Relaxed structures: Fd-3m PrMg2(110) on Fm-3m TiN(100)

1 cell of PrMg2(110) on 6 of TiN(100), with [1-10] along [011]; the film is strained by +3.3% and −2.6% in the plane and +0.0% along its normal. The learned potential PET-MAD placed the film on the substrate, for up to three pairs of terminations. DFT then relaxed up to 6 Å on each side of the interface, with the rest of the substrate held and the rest of the film rigid, and the same atoms of each slab alone.

The interface (16 Mg, 36 N, 8 Pr and 36 Ti atoms), relaxed in r2SCAN+rVV10:
96
Lattice="5.9858 0 0 0 8.9787 0 0 0 35.84" pbc="T T F"
N 0.001 0 6.529
N 2.994 0 6.529
N 0.001 2.993 6.529
N 2.994 2.993 6.529
N 0.001 5.985 6.529
N 2.994 5.985 6.529
Ti 1.496 1.494 6.712
Ti 4.489 1.494 6.712
Ti 1.496 4.487 6.712
Ti 4.489 4.487 6.712
Ti 1.496 7.48 6.712
Ti 4.489 7.48 6.712
N 1.496 1.495 8.693
N 4.489 1.495 8.693
Ti 2.991 2.991 8.713
Ti 5.984 2.991 8.713
N 1.496 4.488 8.693
N 4.489 4.488 8.693
Ti 2.991 5.984 8.713
Ti 5.984 5.984 8.713
N 1.496 7.481 8.693
N 4.489 7.481 8.693
Ti 2.991 8.977 8.713
Ti 5.984 8.977 8.713
Ti 1.494 1.496 10.793
Ti 4.487 1.496 10.793
N -0.001 2.992 10.822
N 2.992 2.992 10.822
Ti 1.494 4.489 10.793
Ti 4.487 4.489 10.793
N -0.001 5.984 10.822
N 2.992 5.984 10.822
Ti 1.494 7.482 10.793
Ti 4.487 7.482 10.793
N -0.001 8.977 10.822
N 2.992 8.977 10.822
N 1.495 1.497 12.889
N 4.488 1.495 12.889
Ti 2.992 2.995 12.935
Ti 5.984 2.995 12.935
N 1.495 4.489 12.905
N 4.488 4.491 12.914
Ti 2.992 5.985 12.936
Ti 5.984 5.985 12.936
N 1.495 7.478 12.914
N 4.488 7.482 12.905
Ti 2.991 8.975 12.935
Ti 5.985 8.975 12.936
Ti 1.494 1.505 14.99
Ti 4.488 1.488 14.99
N 2.995 2.995 15.036
N 5.98 2.996 15.036
Ti 1.495 4.496 15.042
Ti 4.487 4.499 15.045
Ti 1.495 7.473 15.044
Ti 4.488 7.476 15.042
N 0.002 8.976 15.036
N 2.988 8.976 15.036
N 2.991 5.986 15.06
N 5.984 5.986 15.06
Ti 0.034 0.048 17.056
Ti 2.955 0.048 17.057
N 1.495 1.505 17.128
N 4.488 1.488 17.128
Ti 3.027 2.945 17.056
Ti 5.948 2.946 17.057
N 1.495 4.467 17.099
Ti 2.992 5.986 17.119
Ti 5.985 5.986 17.119
N 4.488 7.505 17.099
N 4.488 4.489 17.256
N 1.495 7.483 17.256
Mg 1.496 4.226 19.143
Mg 4.489 7.747 19.144
Mg 0.006 1.498 20.096
Mg 2.999 1.497 20.096
Pr 4.49 4.651 20.065
Pr 1.497 7.322 20.066
Mg 1.503 3.673 21.884
Mg 4.496 8.305 21.885
Pr 1.506 0.477 23.316
Pr 4.498 2.523 23.317
Mg 0.007 5.989 23.281
Mg 3 5.99 23.281
Mg 1.503 3.743 24.828
Mg 4.498 8.235 24.832
Mg 0.011 1.496 26.339
Mg 3.003 1.502 26.34
Pr 4.497 4.791 26.432
Pr 1.502 7.188 26.438
Mg 1.506 3.663 27.962
Mg 4.497 8.308 27.957
Pr 1.499 0.31 29.234
Pr 4.501 2.677 29.24
Mg 0.004 5.987 29.3
Mg 3.001 5.99 29.297

The strained slab of Fd-3m PrMg2(110) alone (16 Mg and 8 Pr atoms), relaxed in r2SCAN+rVV10:
24
Lattice="5.9858 0 0 0 8.9787 0 0 0 24" pbc="T T F"
Mg 1.505 4.032 6.76
Mg 4.5 7.972 6.76
Mg 0.009 1.512 8.09
Mg 3.002 1.512 8.091
Pr 4.499 4.848 8.407
Pr 1.506 7.156 8.406
Mg 1.506 3.743 9.764
Mg 4.5 8.26 9.764
Pr 1.507 0.497 11.231
Pr 4.5 2.527 11.234
Mg 0.01 6.002 11.342
Mg 3.002 6.002 11.342
Mg 1.506 3.754 12.801
Mg 4.5 8.246 12.805
Mg 0.014 1.507 14.312
Mg 3.005 1.514 14.313
Pr 4.499 4.802 14.405
Pr 1.505 7.199 14.412
Mg 1.508 3.674 15.935
Mg 4.499 8.319 15.93
Pr 1.501 0.322 17.207
Pr 4.503 2.688 17.214
Mg 0.006 5.999 17.274
Mg 3.003 6.001 17.27

The interface (16 Mg, 36 N, 8 Pr and 36 Ti atoms), relaxed in r2SCAN+rVV10:
96
Lattice="5.9858 0 0 0 8.9787 0 0 0 38.4" pbc="T T F"
N 0.001 0 7.407
N 2.994 0 7.407
N 0.001 2.993 7.407
N 2.994 2.993 7.407
N 0.001 5.985 7.407
N 2.994 5.985 7.407
Ti 1.496 1.494 7.589
Ti 4.489 1.494 7.589
Ti 1.496 4.487 7.589
Ti 4.489 4.487 7.589
Ti 1.496 7.48 7.589
Ti 4.489 7.48 7.589
N 1.496 1.495 9.57
N 4.489 1.495 9.57
Ti 2.991 2.991 9.59
Ti 5.984 2.991 9.59
N 1.496 4.488 9.57
N 4.489 4.488 9.57
Ti 2.991 5.984 9.59
Ti 5.984 5.984 9.59
N 1.496 7.481 9.57
N 4.489 7.481 9.57
Ti 2.991 8.977 9.59
Ti 5.984 8.977 9.59
Ti 1.494 1.496 11.67
Ti 4.487 1.496 11.67
N -0.001 2.992 11.7
N 2.992 2.992 11.7
Ti 1.494 4.489 11.67
Ti 4.487 4.489 11.67
N -0.001 5.984 11.7
N 2.992 5.984 11.7
Ti 1.494 7.482 11.67
Ti 4.487 7.482 11.67
N -0.001 8.977 11.7
N 2.992 8.977 11.7
Ti 0.002 0.002 13.818
N 1.496 1.494 13.773
N 4.488 1.494 13.78
Ti 2.992 2.993 13.809
Ti 5.984 2.99 13.809
N 1.495 4.489 13.78
N 4.489 4.49 13.773
Ti 2.994 5.981 13.818
Ti 5.985 5.986 13.814
N 1.497 7.48 13.789
N 4.49 7.482 13.789
Ti 2.992 8.976 13.814
Ti 1.506 1.49 15.88
Ti 4.478 1.484 15.907
N 2.992 2.993 15.892
N 5.985 2.991 15.892
Ti 1.485 4.5 15.907
Ti 4.499 4.494 15.88
N 0.007 5.988 15.91
N 2.994 5.986 15.936
Ti 1.503 7.481 15.916
Ti 4.496 7.482 15.916
N 0.001 8.977 15.937
N 3 8.975 15.91
Ti 5.967 2.932 17.878
Ti 2.975 3.052 17.878
Ti 5.983 6.013 17.915
Ti 2.99 8.949 17.916
Ti 0.031 0.051 17.965
Ti 3.024 5.933 17.964
N 1.519 1.502 18.057
N 4.464 1.506 18.089
N 1.471 4.477 18.089
N 4.512 4.482 18.057
N 1.518 7.492 18.086
N 4.511 7.471 18.087
Mg 1.714 7.491 20.283
Mg 4.707 7.47 20.284
Pr 3.606 1.716 20.529
Pr 0.614 4.264 20.529
Mg 0.451 0.738 21.844
Mg 3.445 5.242 21.843
Mg 1.963 2.977 23.44
Mg 4.956 3.002 23.439
Pr 0.428 6.46 23.381
Pr 3.42 8.499 23.381
Mg 0.433 0.74 24.91
Mg 3.425 5.239 24.909
Pr 3.425 1.884 26.473
Pr 0.426 4.098 26.47
Mg 1.931 7.481 26.453
Mg 4.923 7.476 26.453
Mg 0.43 0.724 27.987
Mg 3.424 5.252 27.985
Mg 1.925 2.989 29.545
Mg 4.918 2.985 29.547
Pr 0.434 6.4 29.52
Pr 3.417 8.558 29.517
Mg 0.428 0.602 30.987
Mg 3.425 5.374 30.984

The strained slab of Fd-3m PrMg2(110) alone (16 Mg and 8 Pr atoms), relaxed in r2SCAN+rVV10:
24
Lattice="5.9858 0 0 0 8.9787 0 0 0 24" pbc="T T F"
Mg 1.959 7.476 6.747
Mg 4.952 7.476 6.748
Pr 3.455 1.769 6.856
Pr 0.462 4.203 6.855
Mg 0.462 0.805 8.088
Mg 3.455 5.169 8.088
Mg 1.959 2.988 9.697
Mg 4.951 2.988 9.697
Pr 0.463 6.396 9.659
Pr 3.455 8.562 9.658
Mg 0.463 0.739 11.2
Mg 3.455 5.238 11.199
Pr 0.459 4.098 12.747
Mg 1.963 7.481 12.73
Mg 4.955 7.476 12.73
Pr 3.458 1.883 12.75
Mg 0.463 0.723 14.264
Mg 3.457 5.252 14.262
Mg 1.957 2.988 15.823
Mg 4.951 2.985 15.824
Pr 0.467 6.4 15.797
Pr 3.45 8.557 15.794
Mg 0.461 0.601 17.264
Mg 3.458 5.373 17.261

The interface (16 Mg, 36 N, 8 Pr and 36 Ti atoms), relaxed in r2SCAN+rVV10:
96
Lattice="5.9858 0 0 0 8.9787 0 0 0 38.4" pbc="T T F"
N 0.001 0 7.126
N 2.994 0 7.126
N 0.001 2.993 7.126
N 2.994 2.993 7.126
N 0.001 5.985 7.126
N 2.994 5.985 7.126
Ti 1.496 1.494 7.308
Ti 4.489 1.494 7.308
Ti 1.496 4.487 7.308
Ti 4.489 4.487 7.308
Ti 1.496 7.48 7.308
Ti 4.489 7.48 7.308
N 1.496 1.495 9.289
N 4.489 1.495 9.289
Ti 2.991 2.991 9.309
Ti 5.984 2.991 9.309
N 1.496 4.488 9.289
N 4.489 4.488 9.289
Ti 2.991 5.984 9.309
Ti 5.984 5.984 9.309
N 1.496 7.481 9.289
N 4.489 7.481 9.289
Ti 2.991 8.977 9.309
Ti 5.984 8.977 9.309
Ti 1.494 1.496 11.389
Ti 4.487 1.496 11.389
N -0.001 2.992 11.419
N 2.992 2.992 11.419
Ti 1.494 4.489 11.389
Ti 4.487 4.489 11.389
N -0.001 5.984 11.419
N 2.992 5.984 11.419
Ti 1.494 7.482 11.389
Ti 4.487 7.482 11.389
N -0.001 8.977 11.419
N 2.992 8.977 11.419
N 1.495 1.495 13.506
N 4.488 1.495 13.494
Ti 0 2.991 13.529
Ti 2.99 2.991 13.529
N 1.495 4.489 13.492
N 4.488 4.49 13.493
Ti 0 5.987 13.539
Ti 2.991 5.987 13.539
N 1.495 7.48 13.495
N 4.488 7.48 13.506
Ti 2.991 8.976 13.533
Ti 5.985 8.976 13.533
Ti 1.495 1.49 15.637
Ti 4.487 1.497 15.625
N 0.001 2.993 15.629
N 2.988 2.993 15.63
Ti 1.494 4.489 15.592
Ti 4.487 4.487 15.608
Ti 1.494 7.486 15.6
Ti 4.488 7.478 15.638
N 2.99 8.974 15.642
N 5.985 8.974 15.641
N 2.994 5.986 15.653
N 5.98 5.985 15.652
N 4.488 1.515 17.654
Ti 0.023 3.036 17.651
Ti 2.965 3.036 17.652
N 4.487 4.481 17.738
Ti 0.02 5.97 17.662
Ti 2.968 5.971 17.663
Ti 0.012 8.948 17.66
Ti 2.979 8.948 17.662
N 1.495 1.473 17.836
N 1.494 4.503 17.762
N 1.494 7.479 17.759
N 4.488 7.471 17.876
Mg 4.491 1.634 19.678
Pr 1.5 1.083 20.507
Pr 4.501 7.535 20.502
Mg 0.024 4.264 20.606
Mg 3.014 4.262 20.609
Mg 1.514 6.516 22.065
Mg 4.511 2.109 22.357
Pr 4.512 5.38 23.64
Mg 0.027 8.755 23.64
Mg 3.004 8.757 23.639
Pr 1.521 3.207 23.774
Mg 4.512 2.045 25.216
Mg 1.517 6.531 25.212
Mg 0.025 4.261 26.749
Mg 3.019 4.269 26.749
Pr 1.517 0.946 26.828
Pr 4.508 7.664 26.76
Mg 1.519 6.462 28.258
Mg 4.512 2.051 28.396
Pr 1.516 3.159 29.76
Pr 4.515 5.377 29.763
Mg 0.025 8.681 29.799
Mg 3.003 8.684 29.794
Mg 1.517 6.335 31.255

The strained slab of Fd-3m PrMg2(110) alone (16 Mg and 8 Pr atoms), relaxed in r2SCAN+rVV10:
24
Lattice="5.9858 0 0 0 8.9787 0 0 0 25.6" pbc="T T F"
Mg 4.507 1.888 6.793
Mg 0.01 4.272 8.201
Mg 3.018 4.271 8.201
Pr 1.514 0.987 8.327
Pr 4.506 7.637 8.404
Mg 1.514 6.529 9.685
Mg 4.507 1.991 9.787
Pr 4.508 5.379 11.223
Pr 1.515 3.172 11.261
Mg 0.025 8.762 11.291
Mg 3.003 8.762 11.291
Mg 4.508 2.043 12.795
Mg 1.514 6.53 12.791
Mg 0.022 4.26 14.328
Mg 3.015 4.268 14.329
Pr 4.505 7.663 14.339
Pr 1.514 0.945 14.408
Mg 1.515 6.461 15.837
Mg 4.508 2.05 15.975
Pr 1.512 3.157 17.34
Pr 4.512 5.376 17.343
Mg 0.022 8.68 17.379
Mg 2.999 8.683 17.374
Mg 1.514 6.334 18.834
